Relaxed structures from a DFT study of CH3C(CH)CH2 adsorbed on N/Ti-terminated TiN(100)

They can include metastable forms and reference structures, such as a clean host or a free molecule. Learned potentials proposed many of the starting structures, and made any amorphous part.

A slab (C4H6N48Ti48), relaxed in rev-vdW-DF2 with the first 48 atoms held:
106
Lattice="10.7848 0 0 -4.148 9.9552 0 0 0 25" pbc="T T F"
N 0.01 0 6
Ti 2.084 0.415 6
N 4.158 0.83 6
Ti 6.232 1.244 6
N 8.306 1.659 6
Ti -0.405 2.074 6
N 1.669 2.489 6
Ti 3.743 2.904 6
N 5.817 3.318 6
Ti 7.891 3.733 6
N -0.82 4.148 6
Ti 1.254 4.563 6
N 3.328 4.978 6
Ti 5.402 5.392 6
N 7.476 5.807 6
Ti -1.234 6.222 6
N 0.84 6.637 6
Ti 2.914 7.052 6
N 4.988 7.466 6
Ti 7.062 7.881 6
N -1.649 8.296 6
Ti 0.425 8.711 6
N 2.499 9.126 6
Ti 4.573 9.54 6
Ti 0.01 0 8.115
N 2.084 0.415 8.115
Ti 4.158 0.83 8.115
N 6.232 1.244 8.115
Ti 8.306 1.659 8.115
N -0.405 2.074 8.115
Ti 1.669 2.489 8.115
N 3.743 2.904 8.115
Ti 5.817 3.318 8.115
N 7.891 3.733 8.115
Ti -0.82 4.148 8.115
N 1.254 4.563 8.115
Ti 3.328 4.978 8.115
N 5.402 5.392 8.115
Ti 7.476 5.807 8.115
N -1.234 6.222 8.115
Ti 0.84 6.637 8.115
N 2.914 7.052 8.115
Ti 4.988 7.466 8.115
N 7.062 7.881 8.115
Ti -1.649 8.296 8.115
N 0.425 8.711 8.115
Ti 2.499 9.126 8.115
N 4.573 9.54 8.115
Ti 2.052 0.375 10.227
N 4.152 0.828 10.246
Ti 6.242 1.253 10.222
N 8.31 1.656 10.243
Ti -0.403 2.03 10.22
N 1.67 2.485 10.248
Ti 3.748 2.914 10.225
N 5.818 3.319 10.242
Ti 7.888 3.719 10.219
N -0.819 4.147 10.246
Ti 1.26 4.576 10.223
N 3.328 4.98 10.243
Ti 5.397 5.386 10.228
N 7.477 5.812 10.248
Ti -1.233 6.26 10.223
N 0.837 6.64 10.245
Ti 2.904 7.044 10.224
N 4.993 7.47 10.25
Ti 7.086 7.926 10.221
Ti 0.391 8.696 10.22
N 2.5 9.126 10.247
Ti 4.613 9.557 10.219
N -1.652 8.297 10.258
N -4.136 9.954 10.251
Ti 4.165 0.835 12.229
Ti 8.307 1.656 12.239
Ti 1.669 2.494 12.238
Ti 5.82 3.321 12.239
Ti -0.82 4.15 12.227
Ti 3.33 4.982 12.241
Ti 7.479 5.801 12.234
Ti 0.838 6.639 12.241
Ti 4.992 7.472 12.241
Ti 2.496 9.125 12.227
N 2.09 0.434 12.342
N 7.06 7.857 12.303
N 6.232 1.243 12.383
N -0.403 2.082 12.374
N 3.743 2.904 12.387
N 7.895 3.734 12.382
N 1.253 4.563 12.385
N 5.407 5.397 12.39
N -1.234 6.208 12.367
N 2.916 7.059 12.386
Ti -1.66 8.289 12.446
N 0.432 8.717 12.375
N 4.559 9.543 12.352
Ti 0.019 0.005 12.551
H -1.273 9.343 14.607
C 6.663 9.604 14.599
C -1.908 8.438 14.667
H -1.366 7.668 15.24
C -3.229 8.763 15.22
H 5.75 9.828 15.18
H 7.275 6.972 16.389
C 7.203 8.067 16.517
H 6.185 8.309 16.852
H -2.87 8.329 17.318

A slab (C4H6N48Ti48), relaxed in rev-vdW-DF2 with the first 48 atoms held:
106
Lattice="10.7848 0 0 -4.148 9.9552 0 0 0 25" pbc="T T F"
N 0.01 0 6
Ti 2.084 0.415 6
N 4.158 0.83 6
Ti 6.232 1.244 6
N 8.306 1.659 6
Ti -0.405 2.074 6
N 1.669 2.489 6
Ti 3.743 2.904 6
N 5.817 3.318 6
Ti 7.891 3.733 6
N -0.82 4.148 6
Ti 1.254 4.563 6
N 3.328 4.978 6
Ti 5.402 5.392 6
N 7.476 5.807 6
Ti -1.234 6.222 6
N 0.84 6.637 6
Ti 2.914 7.052 6
N 4.988 7.466 6
Ti 7.062 7.881 6
N -1.649 8.296 6
Ti 0.425 8.711 6
N 2.499 9.126 6
Ti 4.573 9.54 6
Ti 0.01 0 8.115
N 2.084 0.415 8.115
Ti 4.158 0.83 8.115
N 6.232 1.244 8.115
Ti 8.306 1.659 8.115
N -0.405 2.074 8.115
Ti 1.669 2.489 8.115
N 3.743 2.904 8.115
Ti 5.817 3.318 8.115
N 7.891 3.733 8.115
Ti -0.82 4.148 8.115
N 1.254 4.563 8.115
Ti 3.328 4.978 8.115
N 5.402 5.392 8.115
Ti 7.476 5.807 8.115
N -1.234 6.222 8.115
Ti 0.84 6.637 8.115
N 2.914 7.052 8.115
Ti 4.988 7.466 8.115
N 7.062 7.881 8.115
Ti -1.649 8.296 8.115
N 0.425 8.711 8.115
Ti 2.499 9.126 8.115
N 4.573 9.54 8.115
N 0.013 0.003 10.238
Ti 2.114 0.416 10.229
Ti 6.215 1.223 10.234
N 8.304 1.659 10.239
Ti -0.402 2.076 10.208
N 1.667 2.489 10.235
Ti 3.742 2.874 10.225
N 5.817 3.318 10.242
Ti 7.893 3.739 10.209
N -0.822 4.145 10.235
Ti 1.247 4.566 10.22
N 3.329 4.976 10.238
Ti 5.404 5.398 10.208
N 7.475 5.806 10.237
Ti -1.231 6.224 10.231
N 0.84 6.642 10.237
Ti 2.906 7.074 10.222
N 4.99 7.466 10.239
Ti 7.071 7.881 10.226
N -1.64 8.299 10.248
Ti 0.438 8.729 10.23
Ti 4.563 9.533 10.208
N 4.162 0.825 10.251
N 2.494 9.126 10.256
Ti 10.776 0.011 12.224
Ti 8.308 1.672 12.226
Ti 1.645 2.505 12.226
Ti 5.831 3.327 12.232
Ti -0.836 4.136 12.228
Ti 3.345 4.968 12.222
Ti 7.471 5.793 12.232
Ti 0.835 6.537 12.227
Ti 5.004 7.455 12.231
Ti -1.733 8.276 12.24
Ti 4.137 0.944 12.33
N 2.926 7.032 12.34
Ti 2.588 9.148 12.303
N 2.059 0.414 12.357
N 6.242 1.258 12.364
N -0.41 2.075 12.379
N 3.736 2.929 12.383
N 7.89 3.732 12.381
N 1.252 4.554 12.394
N 5.405 5.392 12.38
N -1.239 6.22 12.396
N 7.056 7.881 12.397
N 4.577 9.544 12.398
N 0.404 8.683 12.608
C 1.078 8.643 13.884
H 3.174 0.515 14.335
H 1.416 7.661 14.28
C 4.165 0.739 14.751
C 0.947 9.674 14.862
H 4.205 1.591 15.432
H 6.801 0.603 15.823
H 2.6 8.788 15.952
C 1.979 9.696 15.96
H 1.508 9.804 16.948

A slab (C4H6N48Ti48), relaxed in rev-vdW-DF2 with the first 48 atoms held:
106
Lattice="10.7848 0 0 -4.148 9.9552 0 0 0 25" pbc="T T F"
N 0.01 0 6
Ti 2.084 0.415 6
N 4.158 0.83 6
Ti 6.232 1.244 6
N 8.306 1.659 6
Ti -0.405 2.074 6
N 1.669 2.489 6
Ti 3.743 2.904 6
N 5.817 3.318 6
Ti 7.891 3.733 6
N -0.82 4.148 6
Ti 1.254 4.563 6
N 3.328 4.978 6
Ti 5.402 5.392 6
N 7.476 5.807 6
Ti -1.234 6.222 6
N 0.84 6.637 6
Ti 2.914 7.052 6
N 4.988 7.466 6
Ti 7.062 7.881 6
N -1.649 8.296 6
Ti 0.425 8.711 6
N 2.499 9.126 6
Ti 4.573 9.54 6
Ti 0.01 0 8.115
N 2.084 0.415 8.115
Ti 4.158 0.83 8.115
N 6.232 1.244 8.115
Ti 8.306 1.659 8.115
N -0.405 2.074 8.115
Ti 1.669 2.489 8.115
N 3.743 2.904 8.115
Ti 5.817 3.318 8.115
N 7.891 3.733 8.115
Ti -0.82 4.148 8.115
N 1.254 4.563 8.115
Ti 3.328 4.978 8.115
N 5.402 5.392 8.115
Ti 7.476 5.807 8.115
N -1.234 6.222 8.115
Ti 0.84 6.637 8.115
N 2.914 7.052 8.115
Ti 4.988 7.466 8.115
N 7.062 7.881 8.115
Ti -1.649 8.296 8.115
N 0.425 8.711 8.115
Ti 2.499 9.126 8.115
N 4.573 9.54 8.115
N 0.011 0 10.243
Ti 2.097 0.41 10.219
N 4.167 0.817 10.247
Ti 6.233 1.226 10.226
N 8.307 1.662 10.245
Ti -0.4 2.081 10.221
N 1.67 2.491 10.242
Ti 3.744 2.889 10.216
N 5.815 3.322 10.245
Ti 7.888 3.755 10.223
N -0.823 4.152 10.247
Ti 1.239 4.587 10.223
N 3.327 4.97 10.239
Ti 5.396 5.429 10.232
Ti -1.227 6.226 10.23
Ti 2.918 7.06 10.195
Ti 7.033 7.871 10.232
Ti 0.452 8.689 10.238
Ti 4.565 9.507 10.221
N 7.472 5.817 10.253
N 0.838 6.635 10.253
N 4.982 7.468 10.274
N -1.649 8.294 10.254
N 2.503 9.124 10.263
Ti 4.173 0.825 12.241
Ti 8.309 1.676 12.228
Ti 1.672 2.48 12.231
Ti 5.815 3.314 12.233
Ti -0.819 4.159 12.242
Ti 3.322 4.958 12.225
N 2.899 6.999 12.182
Ti -1.636 8.294 12.245
Ti -4.134 9.952 12.231
Ti 7.446 5.825 12.252
Ti 2.536 9.112 12.343
N 4.61 9.596 12.287
N 2.088 0.411 12.384
N 6.244 1.242 12.396
N -0.402 2.081 12.383
N 3.745 2.897 12.382
N 7.885 3.743 12.385
N 1.251 4.54 12.357
N 5.383 5.399 12.404
N -1.236 6.227 12.395
Ti 0.871 6.651 12.433
N 7.048 7.888 12.398
N 0.423 8.713 12.386
Ti 4.886 7.485 12.498
C 3.749 8.165 14.306
H 2.222 5.775 14.645
C 1.655 6.717 14.57
H 4.198 9.072 14.75
C 2.479 7.907 14.824
H 0.773 6.657 15.229
H 0.794 9.076 15.53
C 1.851 8.895 15.793
H 2.381 9.858 15.81
H 1.851 8.477 16.813

A slab (C4H6N48Ti48), relaxed in rev-vdW-DF2 with the first 48 atoms held:
106
Lattice="10.7848 0 0 -4.148 9.9552 0 0 0 25" pbc="T T F"
N 0.01 0 6
Ti 2.084 0.415 6
N 4.158 0.83 6
Ti 6.232 1.244 6
N 8.306 1.659 6
Ti -0.405 2.074 6
N 1.669 2.489 6
Ti 3.743 2.904 6
N 5.817 3.318 6
Ti 7.891 3.733 6
N -0.82 4.148 6
Ti 1.254 4.563 6
N 3.328 4.978 6
Ti 5.402 5.392 6
N 7.476 5.807 6
Ti -1.234 6.222 6
N 0.84 6.637 6
Ti 2.914 7.052 6
N 4.988 7.466 6
Ti 7.062 7.881 6
N -1.649 8.296 6
Ti 0.425 8.711 6
N 2.499 9.126 6
Ti 4.573 9.54 6
Ti 0.01 0 8.115
N 2.084 0.415 8.115
Ti 4.158 0.83 8.115
N 6.232 1.244 8.115
Ti 8.306 1.659 8.115
N -0.405 2.074 8.115
Ti 1.669 2.489 8.115
N 3.743 2.904 8.115
Ti 5.817 3.318 8.115
N 7.891 3.733 8.115
Ti -0.82 4.148 8.115
N 1.254 4.563 8.115
Ti 3.328 4.978 8.115
N 5.402 5.392 8.115
Ti 7.476 5.807 8.115
N -1.234 6.222 8.115
Ti 0.84 6.637 8.115
N 2.914 7.052 8.115
Ti 4.988 7.466 8.115
N 7.062 7.881 8.115
Ti -1.649 8.296 8.115
N 0.425 8.711 8.115
Ti 2.499 9.126 8.115
N 4.573 9.54 8.115
N 0.012 0.004 10.235
Ti 2.083 0.412 10.208
N 4.157 0.825 10.238
Ti 6.236 1.236 10.226
N 8.306 1.661 10.237
Ti -0.409 2.07 10.209
N 1.669 2.491 10.239
Ti 3.746 2.915 10.207
N 5.819 3.316 10.239
Ti 7.887 3.73 10.208
N -0.819 4.149 10.242
Ti 1.267 4.587 10.234
Ti 5.378 5.391 10.222
N 7.478 5.807 10.238
Ti -1.208 6.234 10.225
Ti 2.902 7.033 10.23
N 4.983 7.464 10.237
Ti 7.056 7.886 10.22
N -1.651 8.298 10.235
Ti 0.435 8.683 10.229
N 2.499 9.116 10.248
Ti 4.572 9.537 10.231
N 3.327 4.982 10.256
N 0.845 6.635 10.251
Ti 0.015 0.019 12.228
Ti 4.14 0.843 12.224
Ti 8.317 1.67 12.232
Ti 1.658 2.482 12.226
Ti 5.834 3.308 12.231
Ti -0.823 4.132 12.232
Ti 7.491 5.795 12.222
Ti 5.078 7.509 12.227
Ti -1.674 8.312 12.226
Ti 2.485 9.211 12.241
Ti 3.343 4.887 12.303
N 5.425 5.389 12.34
Ti 0.726 6.612 12.328
N 2.081 0.419 12.379
N 6.231 1.249 12.397
N -0.404 2.075 12.381
N 3.742 2.898 12.398
N 7.892 3.731 12.38
N 1.246 4.548 12.365
N -1.26 6.219 12.383
N 7.068 7.886 12.394
N 0.416 8.734 12.357
N 4.573 9.545 12.396
N 2.93 7.082 12.609
C 3.225 6.472 13.883
H 4.26 6.543 14.282
H 0.75 7.667 14.33
C 0.926 6.671 14.758
C 2.222 6.199 14.863
H 0.153 6.31 15.439
H 2.117 4.25 15.765
H 3.681 5.056 15.987
C 2.595 5.227 15.953
H 2.25 5.577 16.937

A slab (C4H6N48Ti48), relaxed in rev-vdW-DF2 with the first 48 atoms held:
106
Lattice="10.7848 0 0 -4.148 9.9552 0 0 0 25" pbc="T T F"
N 0.01 0 6
Ti 2.084 0.415 6
N 4.158 0.83 6
Ti 6.232 1.244 6
N 8.306 1.659 6
Ti -0.405 2.074 6
N 1.669 2.489 6
Ti 3.743 2.904 6
N 5.817 3.318 6
Ti 7.891 3.733 6
N -0.82 4.148 6
Ti 1.254 4.563 6
N 3.328 4.978 6
Ti 5.402 5.392 6
N 7.476 5.807 6
Ti -1.234 6.222 6
N 0.84 6.637 6
Ti 2.914 7.052 6
N 4.988 7.466 6
Ti 7.062 7.881 6
N -1.649 8.296 6
Ti 0.425 8.711 6
N 2.499 9.126 6
Ti 4.573 9.54 6
Ti 0.01 0 8.115
N 2.084 0.415 8.115
Ti 4.158 0.83 8.115
N 6.232 1.244 8.115
Ti 8.306 1.659 8.115
N -0.405 2.074 8.115
Ti 1.669 2.489 8.115
N 3.743 2.904 8.115
Ti 5.817 3.318 8.115
N 7.891 3.733 8.115
Ti -0.82 4.148 8.115
N 1.254 4.563 8.115
Ti 3.328 4.978 8.115
N 5.402 5.392 8.115
Ti 7.476 5.807 8.115
N -1.234 6.222 8.115
Ti 0.84 6.637 8.115
N 2.914 7.052 8.115
Ti 4.988 7.466 8.115
N 7.062 7.881 8.115
Ti -1.649 8.296 8.115
N 0.425 8.711 8.115
Ti 2.499 9.126 8.115
N 4.573 9.54 8.115
N 0.01 0.001 10.247
Ti 2.088 0.427 10.222
N 4.158 0.831 10.242
Ti 6.228 1.238 10.228
Ti -0.405 2.117 10.219
N 1.665 2.492 10.243
Ti 3.732 2.895 10.219
N 5.822 3.321 10.248
Ti 7.923 3.773 10.221
Ti 1.213 4.548 10.22
N 3.327 4.978 10.246
Ti 5.436 5.408 10.223
Ti -1.259 6.177 10.226
N 0.836 6.636 10.248
Ti 2.924 7.061 10.223
N 4.992 7.465 10.244
Ti 7.061 7.845 10.22
N -1.648 8.29 10.246
Ti 0.432 8.72 10.225
N 2.501 9.126 10.243
Ti 4.569 9.529 10.224
N 8.307 1.666 10.25
N -0.822 4.149 10.251
N 7.478 5.805 10.258
Ti 4.159 0.833 12.239
Ti 8.31 1.665 12.241
Ti 1.666 2.489 12.239
Ti 5.811 3.318 12.233
Ti 3.331 4.978 12.227
Ti 0.845 6.639 12.238
Ti 4.99 7.466 12.241
Ti -1.647 8.305 12.229
Ti 2.502 9.129 12.241
Ti -4.138 9.952 12.227
N 7.869 3.723 12.302
N -1.219 6.234 12.343
N 2.083 0.414 12.383
N 6.235 1.251 12.391
N -0.397 2.062 12.352
N 3.742 2.908 12.382
N 1.261 4.568 12.374
N 5.389 5.387 12.367
Ti 7.475 5.794 12.445
N 2.914 7.051 12.385
N 7.065 7.89 12.375
N 0.425 8.711 12.387
N 4.579 9.545 12.386
Ti -0.818 4.158 12.55
C -1.155 4.022 14.597
H -2.489 6.552 14.605
C 7.703 5.618 14.666
H -0.601 3.261 15.177
C 8.508 4.521 15.218
H 6.784 5.824 15.237
H 6.957 3.567 16.374
C 7.996 3.921 16.509
H 8.609 3.073 16.841
H 7.96 4.674 17.314
